Relaxed point defects in ScAlN2 (Pna21)

Each is one defect in a periodic cell, named by the atoms that it adds and removes. Nearby atoms may have rearranged, and its site needn't be the most stable one. Unless it was free, the lattice is the bulk crystal's, which may come from another functional.

N in place of one Al atom (Al15N33Sc16, charge -3, atomic moments summing to 0.7 μB), loosely relaxed in r2SCAN:
64
Lattice="0 0 9.9673 -5.7579 -6.7583 4.9837 5.7579 -6.7583 4.9837" pbc="T T T"
Sc -0.584 -0.874 2.457
N -0.261 -4.131 4.444
N 2.551 -6.062 4.483
N -0.501 -0.957 4.589
Sc 3.49 -4.234 4.95
Sc 0.578 -5.921 4.995
Sc -2.254 -4.322 4.978
Al 0.417 -2.529 5.089
N -2.612 -7.536 6.941
N 3.137 -7.574 6.989
N 0.308 -2.653 6.968
N 0.596 -5.773 7.107
N -2.287 -4.427 7.118
N 3.453 -4.367 7.101
Sc -0.51 -7.68 7.318
Sc -3.444 -9.306 7.546
Al -3.317 -5.929 7.586
Al 2.447 -5.924 7.571
Al -0.458 -4.263 7.587
Sc -0.528 -0.834 7.56
Sc 2.113 -9.242 7.851
N 0.525 -7.847 9.16
N -0.382 -11.037 9.381
N 2.647 -5.991 9.444
N -3.243 -6 9.463
N -0.367 -4.121 9.462
N -0.757 -7.578 9.554
N -3.473 -9.182 9.676
N -0.59 -0.978 9.708
N 2.708 -9.269 9.856
Sc 0.53 -12.665 10.017
Sc 0.599 -5.946 9.991
Sc -2.38 -4.164 10.016
Sc 3.42 -4.194 10.006
Al -2.527 -7.598 10.069
Al 3.424 -7.579 10.085
Al 0.435 -2.548 10.056
N -2.565 -7.506 11.935
N 3.291 -7.421 11.948
N 0.345 -2.671 11.93
N 0.589 -5.81 12.144
N 0.556 -12.579 12.167
Sc 2.315 -9.311 12.172
N -2.345 -4.311 12.195
N 3.412 -4.314 12.153
N 0.306 -9.35 12.28
Sc -3.418 -9.34 12.405
Sc -0.553 -7.6 12.498
Al -3.346 -5.908 12.543
Al -0.451 -4.243 12.549
Al -0.454 -10.991 12.552
Al 2.452 -5.905 12.582
N -0.4 -10.933 14.434
N -3.263 -6.083 14.399
N 2.335 -9.199 14.471
N -3.478 -9.194 14.553
N -0.603 -7.684 14.693
Sc 0.515 -12.687 14.918
Al 0.471 -9.323 14.858
Al -2.493 -7.636 15.039
Al 3.271 -7.686 15.055
N 0.331 -9.505 16.757
N 0.567 -12.608 17.05
Al -0.438 -11.029 17.512

Sc in place of one N atom (Al16N31Sc17, charge +2), loosely relaxed in r2SCAN:
64
Lattice="0 0 9.9673 -5.7579 -6.7583 4.9837 5.7579 -6.7583 4.9837" pbc="T T T"
N 0.319 -2.549 1.943
Sc -0.32 -0.441 1.867
Sc -1.341 -2.222 3.347
N -3.128 -5.938 4.386
N -0.328 -3.966 4.354
N 2.525 -5.985 4.486
N -0.551 -0.953 4.794
Sc 0.532 -5.839 4.976
Sc 3.491 -4.198 4.981
Sc -2.334 -4.213 5.096
Al 0.596 -2.512 5.174
N -2.643 -7.401 6.914
N 3.326 -7.538 6.956
N 0.45 -2.661 7.01
N 0.615 -5.792 7.134
N 3.539 -4.365 7.119
Sc 2.117 -9.297 7.214
N -2.255 -4.272 7.233
Sc -0.62 -7.509 7.446
Sc -0.502 -0.85 7.412
Sc -3.426 -9.248 7.486
Al 2.51 -5.922 7.549
Al -3.321 -5.816 7.615
Al -0.36 -4.219 7.61
N -0.308 -10.742 9.359
N 2.578 -5.981 9.431
Sc 0.608 -12.548 9.534
N 2.41 -9.102 9.498
N -3.211 -5.987 9.487
N -0.284 -4.097 9.481
N -3.369 -9.162 9.649
N -0.542 -7.665 9.586
N -0.542 -0.897 9.602
Sc 0.588 -5.917 9.908
Sc -2.293 -4.174 9.91
Al 0.512 -9.207 9.996
Sc 3.429 -4.175 9.956
Al 0.484 -2.491 9.996
Al -2.393 -7.579 10.051
Al 3.279 -7.499 10.173
N 0.412 -9.366 11.886
N -2.485 -7.446 11.919
N 3.224 -7.478 12.014
N 0.64 -5.824 12.068
N 3.415 -4.31 12.104
N -2.231 -4.213 12.052
Sc -0.497 -7.566 12.425
Al -0.321 -4.311 12.38
Al -0.361 -10.945 12.514
Sc -3.306 -9.282 12.463
Al -3.204 -5.823 12.472
Sc 2.348 -9.262 12.551
Al 2.464 -5.872 12.579
N -0.327 -10.839 14.392
N -3.417 -9.136 14.591
N -0.582 -7.62 14.563
N 2.265 -9.142 14.697
Sc 0.55 -12.633 14.954
Al 0.354 -9.207 14.962
Al 3.316 -7.577 15.01
Al -2.449 -7.547 14.997
N 0.16 -9.314 16.819
N 0.601 -12.492 17.164
Al -0.509 -10.909 17.467

Sc in place of one N atom (Al16N31Sc17, charge +4), loosely relaxed in r2SCAN:
64
Lattice="0 0 9.9673 -5.7579 -6.7583 4.9837 5.7579 -6.7583 4.9837" pbc="T T T"
Sc -0.38 -1.054 2.112
N -0.344 -3.995 4.421
N -0.582 -0.684 4.449
N -3.116 -5.952 4.489
N 2.49 -6.012 4.499
Sc 0.457 -5.888 4.876
Sc 3.365 -4.184 4.89
Sc -2.329 -4.113 4.98
Al 0.407 -2.392 5.019
N 0.349 -9.402 6.939
N -2.534 -7.456 6.914
N 0.279 -2.534 6.896
N 3.336 -7.339 7.019
N 0.464 -5.76 7.017
N 3.457 -4.384 7.06
N -2.388 -4.238 7.14
Sc 2.384 -9.238 7.405
Sc -0.557 -7.556 7.44
Al 2.25 -5.834 7.36
Al -3.331 -5.877 7.548
Al -0.482 -4.17 7.478
Sc -3.368 -9.225 7.579
Sc -0.545 -0.801 7.6
Al 4.443 -5.868 8.407
N 2.717 -5.879 9.315
N -0.29 -4.133 9.343
N -3.203 -5.966 9.419
N 2.356 -9.06 9.558
N -0.535 -7.599 9.622
N -0.278 -10.758 9.691
N -3.456 -9.096 9.693
N -0.552 -0.996 9.736
Sc 0.628 -12.685 9.849
Al 0.544 -9.085 9.945
Sc 0.635 -5.846 9.942
Sc -2.276 -4.179 9.917
Al 0.536 -2.595 9.943
Al 3.34 -7.555 10.054
Al -2.409 -7.53 10.05
Sc 3.43 -4.027 10.141
N 0.527 -2.799 11.81
N -2.501 -7.432 11.922
N 3.269 -7.398 11.912
N 0.495 -12.65 12.049
Sc -0.271 -10.741 12.08
N 0.606 -5.79 12.118
N -2.271 -4.262 12.08
N 3.503 -4.267 12.306
Sc -3.433 -9.25 12.357
Sc -0.51 -7.513 12.388
Sc 2.424 -9.163 12.5
Al -0.408 -4.223 12.52
Al 2.457 -5.859 12.594
Al -3.212 -5.838 12.599
N -0.388 -11.015 14.321
N -3.408 -9.13 14.485
N -0.559 -7.774 14.518
N 2.313 -9.138 14.646
Al 0.436 -9.309 15.01
Al -2.408 -7.59 14.988
Al 3.307 -7.554 15.075
Sc 0.697 -12.623 15.193
N 0.611 -12.52 17.341
Al -0.385 -10.919 17.682

Sc in place of one N atom (Al16N31Sc17, charge +6), loosely relaxed in r2SCAN:
64
Lattice="0 0 9.9673 -5.7579 -6.7583 4.9837 5.7579 -6.7583 4.9837" pbc="T T T"
Sc -0.359 -1.02 2.162
N -0.343 -4.003 4.435
N 2.474 -6.038 4.497
N -3.101 -5.947 4.495
Sc 0.454 -5.899 4.879
Sc 3.314 -4.203 4.852
Sc -2.327 -4.105 4.991
Al 0.409 -2.398 5.022
N -2.569 -7.433 6.886
N 0.282 -2.534 6.898
N 3.371 -7.345 7.024
N 0.494 -5.751 7.028
N 3.525 -4.392 7.056
N 0.34 -9.334 7.197
N -2.376 -4.213 7.175
Sc 2.479 -9.24 7.336
Al 2.289 -5.857 7.371
Sc -0.634 -7.438 7.465
Al -3.347 -5.85 7.539
Al -0.453 -4.163 7.489
Sc -3.382 -9.22 7.564
Sc -0.541 -0.801 7.57
Al 4.487 -5.762 8.435
Al 0.506 -9.156 9.331
N 2.737 -5.858 9.32
N 5.187 -7.423 9.443
N -3.177 -6 9.393
N -0.269 -4.15 9.353
N 2.326 -9.069 9.551
N -0.3 -10.792 9.699
N -3.461 -9.115 9.685
N -0.525 -7.665 9.736
N -0.554 -0.993 9.707
Sc 0.644 -12.728 9.821
Sc -2.238 -4.24 9.943
Al 3.336 -7.56 10.034
Sc 0.671 -5.849 9.951
Al 0.518 -2.586 9.954
Al -2.434 -7.565 10.056
Sc 3.407 -4.01 10.154
N 0.509 -2.774 11.823
Sc -0.27 -10.702 11.905
N -2.558 -7.419 11.925
N 3.236 -7.45 11.914
N 0.469 -12.566 12.057
N 0.596 -5.78 12.12
N -2.252 -4.29 12.083
Sc -0.606 -7.406 12.342
N 3.476 -4.289 12.311
Sc -3.448 -9.262 12.37
Al -0.4 -4.206 12.535
Sc 2.504 -9.187 12.638
Al 2.444 -5.889 12.593
Al -3.234 -5.816 12.612
N -0.358 -10.979 14.406
N -3.424 -9.132 14.484
N -0.544 -7.827 14.474
N 2.314 -9.169 14.765
Al -2.416 -7.604 14.963
Al 0.425 -9.32 15.115
Al 3.333 -7.543 15.097
Sc 0.737 -12.643 15.2
N 0.608 -12.515 17.342
Al -0.437 -10.988 17.655

Sc in place of one N atom (Al16N31Sc17, charge -2, atomic moments summing to 1.5 μB), loosely relaxed in r2SCAN:
64
Lattice="0 0 9.9673 -5.7579 -6.7583 4.9837 5.7579 -6.7583 4.9837" pbc="T T T"
N 0.324 -2.577 1.975
Sc -0.424 -0.595 2.417
N -0.222 -4.098 4.399
N 2.594 -5.986 4.463
N -3.243 -5.948 4.479
N -0.588 -0.957 4.73
Sc -2.193 -4.163 4.883
Sc 0.585 -5.903 4.971
Al 0.492 -2.519 5.044
Sc 3.548 -4.268 5.156
N 0.309 -2.717 6.897
N 0.388 -9.393 6.994
N -2.381 -7.591 7.012
N 3.264 -7.419 6.964
N 0.584 -5.804 7.108
N -2.328 -4.456 7.1
Sc -0.637 -0.918 7.18
N 3.255 -4.225 7.342
Sc 2.407 -9.267 7.423
Sc -3.421 -9.284 7.528
Sc -0.448 -7.593 7.499
Al 2.409 -5.891 7.606
Al -0.455 -4.279 7.552
Al -3.196 -6.098 7.754
N -0.272 -10.87 9.386
N -0.313 -4.14 9.438
N -0.736 -1.172 9.405
N 2.479 -6.043 9.464
N 2.274 -9.2 9.598
N -3.125 -6.041 9.619
N -3.382 -9.194 9.693
N -0.567 -7.696 9.658
Al 0.418 -9.22 9.974
Al 3.264 -7.628 10.023
Sc 0.516 -5.925 10.03
Sc -2.32 -4.177 9.965
Sc 3.284 -4.173 9.972
Al 0.388 -2.506 10.064
Al -2.394 -7.644 10.156
Sc 1.221 -11.458 11.118
N 0.292 -9.524 11.89
N 3.101 -7.494 11.895
N -2.47 -7.483 12.017
N -2.253 -4.321 12.144
N 3.432 -4.32 12.104
N 0.581 -5.794 12.154
Sc -3.512 -9.221 12.519
Sc -0.483 -7.645 12.498
Al -3.255 -5.874 12.526
Al -0.392 -4.196 12.516
Sc 2.318 -9.304 12.568
Al 2.452 -5.883 12.559
Al -0.662 -11.002 12.736
N -0.474 -10.776 14.589
N -0.589 -7.665 14.638
N -3.514 -9.078 14.653
N 2.236 -9.131 14.705
Sc 0.551 -12.606 14.858
Al 0.394 -9.226 15.103
Al 3.316 -7.599 15.05
Al -2.468 -7.545 15.097
N 0.575 -12.593 17.119
Al -0.451 -10.962 17.464
Sc 0.377 -12.938 19.37

Sc in place of one N atom (Al16N31Sc17, charge -4, atomic moments summing to 1.4 μB), loosely relaxed in r2SCAN:
64
Lattice="0 0 9.9673 -5.7579 -6.7583 4.9837 5.7579 -6.7583 4.9837" pbc="T T T"
N 0.336 -2.628 1.963
Sc -0.423 -0.616 2.394
N -0.224 -4.109 4.403
N -3.253 -5.951 4.477
N 2.582 -6.001 4.468
N -0.621 -0.987 4.758
Sc -2.212 -4.161 4.866
Sc 0.577 -5.924 4.964
Al 0.481 -2.525 5.047
Sc 3.568 -4.288 5.164
N 0.299 -2.742 6.897
N 0.363 -9.407 7.004
N -2.376 -7.607 7.004
N 3.239 -7.434 6.968
N 0.58 -5.819 7.098
N -2.324 -4.493 7.107
Sc -0.628 -0.916 7.15
Sc 2.398 -9.286 7.391
N 3.245 -4.265 7.372
Sc -3.425 -9.293 7.529
Sc -0.45 -7.606 7.51
Al -0.46 -4.302 7.547
Al 2.401 -5.92 7.625
Al -3.207 -6.135 7.778
N -0.271 -10.891 9.365
N -0.3 -4.162 9.425
N -0.772 -1.217 9.426
N 2.439 -6.076 9.482
N 2.254 -9.202 9.59
N -3.089 -6.051 9.64
N -3.393 -9.198 9.731
N -0.574 -7.729 9.67
Sc -2.322 -4.178 9.934
Sc 3.274 -4.182 9.942
Al 0.413 -9.252 9.976
Al 3.244 -7.65 10.036
Sc 0.494 -5.952 10.051
Al 0.382 -2.528 10.06
Al -2.396 -7.659 10.175
Sc 1.204 -11.497 11.087
N 0.256 -9.58 11.881
N 3.084 -7.52 11.907
N -2.467 -7.489 12.033
N 3.429 -4.357 12.097
N 0.575 -5.821 12.172
N -2.248 -4.341 12.154
Sc -3.511 -9.241 12.484
Sc -0.48 -7.687 12.495
Al -3.267 -5.881 12.517
Al -0.398 -4.221 12.521
Sc 2.293 -9.344 12.551
Al 2.452 -5.905 12.564
Al -0.672 -11.08 12.762
N -0.487 -10.758 14.602
N -3.531 -9.068 14.64
N -0.607 -7.672 14.638
N 2.203 -9.128 14.707
Sc 0.551 -12.638 14.803
Al 0.375 -9.226 15.117
Al 3.293 -7.616 15.059
Al -2.484 -7.549 15.092
N 0.581 -12.591 17.077
Al -0.458 -10.999 17.45
Sc 0.365 -13.011 19.331

Sc in place of one N atom (Al16N31Sc17, charge +3, atomic moments summing to 0.8 μB), loosely relaxed in r2SCAN:
64
Lattice="0 0 9.9673 -5.7579 -6.7583 4.9837 5.7579 -6.7583 4.9837" pbc="T T T"
Sc -0.287 -0.426 1.834
N 0.3 -2.531 1.948
Sc -1.338 -2.209 3.352
N -0.373 -3.958 4.358
N 2.523 -5.982 4.492
N -0.556 -0.96 4.796
Sc 0.53 -5.844 4.973
Sc 3.487 -4.191 4.978
Sc -2.358 -4.229 5.112
Al 0.591 -2.521 5.18
N -2.647 -7.408 6.911
N 3.364 -7.533 6.962
N 0.446 -2.66 7.015
N 0.62 -5.794 7.131
N 3.545 -4.363 7.111
Sc 2.116 -9.3 7.192
N -2.254 -4.271 7.237
Sc -0.619 -7.506 7.449
Sc -0.504 -0.86 7.403
Sc -3.425 -9.253 7.479
Al 2.517 -5.918 7.55
Al -3.304 -5.82 7.612
Al -0.356 -4.223 7.614
N -0.299 -10.752 9.367
N 2.581 -5.984 9.431
Sc 0.614 -12.551 9.505
N 2.437 -9.112 9.485
N -3.225 -5.995 9.48
N -0.292 -4.096 9.487
N -3.382 -9.167 9.638
N -0.54 -7.668 9.585
N -0.531 -0.881 9.605
Sc 0.589 -5.917 9.908
Sc -2.3 -4.181 9.906
Al 0.515 -9.207 9.995
Al -2.397 -7.588 10.045
Sc 3.429 -4.178 9.965
Al 0.486 -2.496 9.99
Al 3.273 -7.495 10.186
N 0.429 -9.364 11.883
N -2.482 -7.447 11.913
N 3.227 -7.481 12.025
N 0.637 -5.813 12.072
N 3.416 -4.311 12.112
N -2.242 -4.203 12.052
Sc -0.493 -7.564 12.421
Al -0.339 -4.312 12.374
Al -0.37 -10.918 12.526
Sc -3.303 -9.28 12.462
Al -3.198 -5.827 12.464
Sc 2.352 -9.262 12.571
Al 2.46 -5.871 12.583
N -3.132 -5.944 14.347
N -0.322 -10.842 14.398
N -3.42 -9.143 14.592
N -0.582 -7.618 14.562
N 2.269 -9.138 14.714
Sc 0.543 -12.637 14.962
Al 0.351 -9.204 14.965
Al -2.449 -7.556 14.993
Al 3.316 -7.57 15.011
N 0.162 -9.315 16.824
N 0.603 -12.493 17.167
Al -0.511 -10.907 17.472

Sc in place of one N atom (Al16N31Sc17, charge +1, atomic moments summing to 0.6 μB), loosely relaxed in r2SCAN:
64
Lattice="0 0 9.9673 -5.7579 -6.7583 4.9837 5.7579 -6.7583 4.9837" pbc="T T T"
Sc -0.259 -0.434 1.884
N 0.34 -2.567 1.951
Sc -1.36 -2.251 3.357
N -3.142 -5.932 4.396
N -0.313 -3.987 4.355
N 2.537 -5.972 4.48
N -0.558 -0.958 4.791
Sc 0.535 -5.852 4.972
Sc -2.327 -4.213 5.112
Sc 3.517 -4.218 5.053
Al 0.589 -2.515 5.162
N -2.599 -7.428 6.925
N 3.343 -7.515 6.96
N 0.42 -2.654 7
N 0.609 -5.794 7.133
Sc 2.13 -9.275 7.205
N 3.442 -4.291 7.219
N -2.256 -4.279 7.252
Sc -0.505 -0.835 7.424
Sc -3.395 -9.272 7.482
Sc -0.597 -7.521 7.458
Al 2.503 -5.917 7.56
Al -3.324 -5.844 7.605
Al -0.362 -4.219 7.609
N -0.331 -10.701 9.316
N 2.57 -5.995 9.437
N 2.397 -9.102 9.497
N -3.197 -5.988 9.485
N -0.277 -4.094 9.482
Sc 0.575 -12.514 9.605
N -0.541 -7.655 9.602
N -0.534 -0.905 9.601
N -3.364 -9.171 9.663
Sc 0.59 -5.915 9.915
Sc -2.291 -4.174 9.903
Sc 3.434 -4.171 9.885
Al 0.509 -9.206 9.991
Al 0.487 -2.487 10.008
Al -2.395 -7.581 10.055
Al 3.28 -7.508 10.175
N 0.399 -9.39 11.878
N -2.484 -7.417 11.918
N 3.218 -7.484 12.015
N 3.419 -4.327 12.048
N 0.641 -5.834 12.069
N -2.226 -4.209 12.051
Sc -0.502 -7.578 12.409
Al -0.313 -4.317 12.385
Al -0.395 -10.995 12.467
Sc 2.338 -9.274 12.544
Sc -3.345 -9.235 12.471
Al -3.22 -5.809 12.491
Al 2.47 -5.867 12.569
N -0.309 -10.852 14.358
N -0.583 -7.628 14.542
N -3.424 -9.116 14.599
N 2.276 -9.132 14.692
Sc 0.56 -12.642 14.934
Al 0.36 -9.216 14.941
Al 3.337 -7.559 15.022
Al -2.448 -7.538 15.003
N 0.164 -9.32 16.791
N 0.598 -12.49 17.154
Al -0.513 -10.911 17.443

Sc in place of one N atom (Al16N31Sc17, charge +5, atomic moments summing to 0.5 μB), loosely relaxed in r2SCAN:
64
Lattice="0 0 9.9673 -5.7579 -6.7583 4.9837 5.7579 -6.7583 4.9837" pbc="T T T"
Sc -0.349 -1.027 2.148
N -0.355 -3.988 4.425
N 2.492 -6.02 4.493
N -3.106 -5.941 4.483
Sc 0.465 -5.866 4.88
Sc 3.342 -4.192 4.882
Sc -2.338 -4.099 4.995
Al 0.405 -2.391 5.021
N -2.6 -7.436 6.909
N 0.281 -2.529 6.897
N 3.377 -7.313 7.027
N 0.484 -5.727 7.009
N 3.495 -4.374 7.071
N 0.363 -9.369 7.17
N -2.395 -4.213 7.18
Sc 2.481 -9.235 7.338
Sc -0.616 -7.464 7.374
Al 2.266 -5.832 7.377
Al -0.47 -4.154 7.492
Sc -3.374 -9.228 7.583
Al -3.356 -5.853 7.566
Sc -0.559 -0.813 7.588
Al 4.469 -5.803 8.41
N 2.718 -5.873 9.317
Al 0.509 -9.136 9.355
N 5.177 -7.434 9.435
N -3.193 -5.986 9.427
N -0.273 -4.151 9.355
N 2.339 -9.069 9.517
N -0.535 -7.633 9.592
N -0.29 -10.785 9.687
N -3.458 -9.106 9.7
N -0.548 -0.997 9.727
Sc 0.642 -12.71 9.829
Sc -2.257 -4.213 9.924
Al 3.328 -7.566 10.034
Al -2.396 -7.55 10.05
Sc 0.637 -5.877 9.952
Al 0.526 -2.596 9.954
Sc 3.402 -4.022 10.134
N 0.519 -2.794 11.823
Sc -0.257 -10.707 11.95
N -2.47 -7.44 11.932
N 3.237 -7.438 11.907
N 0.481 -12.589 12.063
N 0.588 -5.814 12.142
N -2.254 -4.285 12.065
N 3.486 -4.288 12.294
Sc -3.436 -9.25 12.36
Sc -0.518 -7.515 12.447
Al -0.407 -4.226 12.526
Sc 2.43 -9.168 12.6
Al 2.448 -5.882 12.589
Al -3.199 -5.839 12.594
N -0.375 -10.984 14.394
N -3.421 -9.12 14.481
N -0.557 -7.781 14.614
N 2.31 -9.143 14.758
Al -2.435 -7.587 14.993
Al 0.427 -9.323 15.11
Al 3.332 -7.532 15.098
Sc 0.707 -12.64 15.195
N 0.619 -12.545 17.337
Al -0.423 -10.999 17.648

Sc in place of one N atom (Al16N31Sc17, charge -1, atomic moments summing to 0.9 μB), loosely relaxed in r2SCAN:
64
Lattice="0 0 9.9673 -5.7579 -6.7583 4.9837 5.7579 -6.7583 4.9837" pbc="T T T"
N 0.323 -2.576 1.98
Sc -0.419 -0.6 2.405
N -0.239 -4.1 4.411
N 2.599 -5.989 4.463
N -3.251 -5.942 4.484
N -0.577 -0.937 4.714
Sc -2.2 -4.17 4.892
Sc 0.586 -5.907 4.958
Al 0.49 -2.514 5.037
Sc 3.543 -4.261 5.145
N 0.296 -2.713 6.891
N 0.402 -9.395 6.991
N -2.372 -7.584 7.008
N 3.259 -7.424 6.962
N 0.57 -5.801 7.098
N -2.359 -4.421 7.121
Sc -0.636 -0.925 7.212
N 3.249 -4.22 7.33
Sc 2.407 -9.257 7.443
Sc -3.419 -9.281 7.524
Sc -0.442 -7.596 7.5
Al 2.399 -5.886 7.595
Al -0.459 -4.275 7.556
Al -3.194 -6.105 7.754
N -0.259 -10.877 9.389
N -0.319 -4.146 9.445
N -0.745 -1.186 9.404
N 2.481 -6.035 9.456
N 2.293 -9.206 9.601
N -3.131 -6.022 9.617
N -3.385 -9.187 9.687
N -0.559 -7.698 9.665
Al 0.426 -9.224 9.976
Al 3.275 -7.614 10.013
Sc 0.523 -5.927 10.035
Sc -2.305 -4.176 9.994
Sc 3.285 -4.169 9.972
Al 0.389 -2.511 10.067
Al -2.395 -7.638 10.15
Sc 1.203 -11.48 11.114
N 0.313 -9.53 11.901
N 3.106 -7.49 11.885
N -2.469 -7.48 12.012
N 3.438 -4.315 12.105
N 0.58 -5.794 12.161
N -2.261 -4.31 12.153
Sc -3.519 -9.216 12.515
Sc -0.489 -7.644 12.492
Al -3.257 -5.876 12.532
Al -0.391 -4.194 12.524
Sc 2.333 -9.285 12.558
Al 2.454 -5.877 12.556
Al -0.677 -10.992 12.728
N -0.464 -10.8 14.581
N -3.515 -9.081 14.65
N -0.583 -7.677 14.629
N 2.244 -9.159 14.682
Sc 0.55 -12.616 14.89
Al 3.309 -7.608 15.047
Al 0.395 -9.241 15.097
Al -2.467 -7.548 15.092
N 0.571 -12.605 17.118
Al -0.447 -10.959 17.466
Sc 0.366 -12.947 19.371

Sc in place of one N atom (Al16N31Sc17, charge -3, atomic moments summing to 0.9 μB), loosely relaxed in r2SCAN:
64
Lattice="0 0 9.9673 -5.7579 -6.7583 4.9837 5.7579 -6.7583 4.9837" pbc="T T T"
N 0.337 -2.591 1.974
Sc -0.442 -0.603 2.416
N -0.216 -4.094 4.402
N 2.594 -5.984 4.461
N -3.253 -5.945 4.481
N -0.592 -0.959 4.74
Sc -2.197 -4.152 4.876
Sc 0.586 -5.906 4.972
Al 0.491 -2.513 5.049
Sc 3.551 -4.268 5.163
N 0.319 -2.716 6.901
N 0.377 -9.391 6.997
N -2.376 -7.594 7.012
N 3.256 -7.415 6.955
N 0.588 -5.802 7.103
N -2.308 -4.467 7.1
Sc -0.63 -0.902 7.166
Sc 2.406 -9.27 7.407
N 3.254 -4.234 7.353
Sc -3.413 -9.29 7.523
Sc -0.444 -7.59 7.509
Al 2.408 -5.897 7.613
Al -0.448 -4.278 7.551
Al -3.179 -6.098 7.762
N -0.277 -10.865 9.383
N -0.3 -4.139 9.431
N -0.744 -1.185 9.405
N 2.469 -6.053 9.467
N 2.264 -9.189 9.595
N -3.109 -6.038 9.622
N -3.386 -9.185 9.697
N -0.571 -7.699 9.667
Al 0.417 -9.221 9.983
Al 3.263 -7.634 10.026
Sc 0.513 -5.929 10.04
Sc -2.314 -4.172 9.959
Sc 3.287 -4.175 9.96
Al 0.388 -2.507 10.066
Al -2.395 -7.641 10.163
Sc 1.229 -11.452 11.107
N 0.271 -9.531 11.89
N 3.104 -7.496 11.896
N -2.475 -7.477 12.022
N 3.436 -4.331 12.097
N 0.586 -5.797 12.16
N -2.244 -4.326 12.156
Sc -3.504 -9.223 12.517
Sc -0.486 -7.649 12.496
Al -3.262 -5.867 12.53
Al -0.388 -4.199 12.521
Sc 2.308 -9.32 12.551
Al 2.457 -5.887 12.559
Al -0.663 -11.027 12.749
N -0.472 -10.755 14.597
N -0.597 -7.658 14.637
N -3.514 -9.07 14.656
N 2.224 -9.121 14.697
Sc 0.556 -12.59 14.843
Al 3.311 -7.602 15.046
Al 0.393 -9.211 15.109
Al -2.472 -7.537 15.099
N 0.579 -12.581 17.107
Al -0.452 -10.967 17.464
Sc 0.361 -12.951 19.353

Sc in place of one N atom (Al16N31Sc17, charge -5, atomic moments summing to 0.9 μB), loosely relaxed in r2SCAN:
64
Lattice="0 0 9.9673 -5.7579 -6.7583 4.9837 5.7579 -6.7583 4.9837" pbc="T T T"
N 0.32 -2.629 1.947
Sc -0.399 -0.611 2.39
N -0.204 -4.103 4.394
N 2.58 -5.997 4.472
N -3.252 -5.942 4.475
Sc -2.203 -4.153 4.847
N -0.633 -0.995 4.768
Sc 0.576 -5.919 4.963
Al 0.49 -2.517 5.042
Sc 3.575 -4.275 5.172
N 0.289 -2.757 6.888
N 0.359 -9.41 7.005
N -2.373 -7.602 6.996
N 3.24 -7.428 6.975
N 0.581 -5.824 7.102
N -2.333 -4.502 7.112
Sc -0.629 -0.934 7.137
Sc 2.4 -9.28 7.384
N 3.25 -4.273 7.384
Sc -3.439 -9.271 7.524
Sc -0.452 -7.61 7.508
Al -0.469 -4.309 7.545
Al 2.403 -5.92 7.632
Al -3.234 -6.152 7.786
N -0.268 -10.895 9.357
N -0.29 -4.165 9.422
N -0.779 -1.215 9.441
N 2.439 -6.075 9.489
N 2.248 -9.203 9.596
N -0.574 -7.732 9.669
N -3.084 -6.045 9.651
N -3.383 -9.188 9.762
Sc -2.318 -4.165 9.919
Sc 3.269 -4.166 9.932
Al 0.41 -9.259 9.973
Al 3.237 -7.652 10.043
Al 0.385 -2.523 10.049
Sc 0.493 -5.955 10.051
Al -2.392 -7.651 10.188
Sc 1.204 -11.526 11.087
N 0.264 -9.602 11.873
N 3.069 -7.515 11.911
N -2.451 -7.476 12.043
N 3.429 -4.363 12.097
N 0.57 -5.821 12.173
N -2.248 -4.336 12.161
Sc -3.511 -9.233 12.449
Sc -0.467 -7.696 12.496
Al -3.265 -5.876 12.515
Al -0.401 -4.218 12.516
Sc 2.301 -9.34 12.558
Al 2.45 -5.9 12.568
Al -0.664 -11.099 12.759
N -0.486 -10.759 14.597
N -3.535 -9.055 14.629
N -0.608 -7.669 14.639
N 2.196 -9.117 14.725
Sc 0.555 -12.665 14.8
Al 0.368 -9.227 15.118
Al 3.29 -7.607 15.069
Al -2.489 -7.545 15.087
N 0.582 -12.597 17.084
Al -0.462 -11.004 17.442
Sc 0.368 -13.018 19.339

Al in place of one N atom (Al17N31Sc16, charge +2), loosely relaxed in r2SCAN:
64
Lattice="0 0 9.9673 -5.7579 -6.7583 4.9837 5.7579 -6.7583 4.9837" pbc="T T T"
N 0.315 -2.57 2.02
Sc -0.553 -0.737 2.487
N 2.517 -6.034 4.517
N -0.391 -4.103 4.453
N -0.583 -0.906 4.667
Sc 0.496 -5.921 4.957
Sc 3.425 -4.259 5.027
Al 0.429 -2.536 5.024
Sc -2.365 -4.273 5.07
N -2.481 -7.484 6.938
N 0.323 -2.647 6.896
N 3.249 -7.477 6.97
N 0.398 -9.458 7.056
N 0.544 -5.848 7.111
N 3.164 -4.241 7.207
N -2.174 -4.27 7.282
Sc -0.656 -0.943 7.341
Sc -3.427 -9.262 7.516
Sc 2.426 -9.334 7.465
Sc -0.486 -7.627 7.471
Al -3.093 -5.875 7.54
Al 2.371 -5.917 7.584
Al -0.324 -4.239 7.594
N -3.28 -6.043 9.391
N -0.206 -11.037 9.548
N 2.484 -6.044 9.458
N -0.236 -4.14 9.473
N -3.452 -9.208 9.613
N 2.325 -9.215 9.626
N -0.572 -7.774 9.608
N -0.619 -1.033 9.55
Al 0.469 -9.279 9.929
Sc -2.284 -4.208 9.86
Al -2.445 -7.651 10.001
Al 3.273 -7.619 10.034
Sc 0.515 -5.967 10.024
Sc 3.228 -4.233 10.148
Al 0.419 -2.521 10.102
Al 0.626 -11.456 11.323
N -2.433 -7.518 11.849
N 0.282 -9.645 11.921
N 3.117 -7.515 11.92
N -2.253 -4.318 11.974
N 0.559 -5.811 12.172
N 3.453 -4.342 12.264
Sc -0.493 -7.656 12.449
Al -3.118 -5.902 12.398
Sc 2.331 -9.325 12.489
Sc -3.507 -9.196 12.496
Al -0.445 -4.211 12.547
Al 2.413 -5.923 12.621
Al -0.914 -10.816 12.876
N -2.985 -6.086 14.246
Sc -5.015 -6.214 14.353
N 2.279 -9.208 14.625
N -0.519 -7.792 14.596
N -0.516 -10.853 14.65
N -3.479 -9.131 14.673
Sc 0.508 -12.653 15.004
Al -2.356 -7.644 15.03
Al 3.304 -7.629 15.044
Al 0.445 -9.309 15.133
N 0.632 -12.636 17.172
Al -0.42 -11.031 17.558
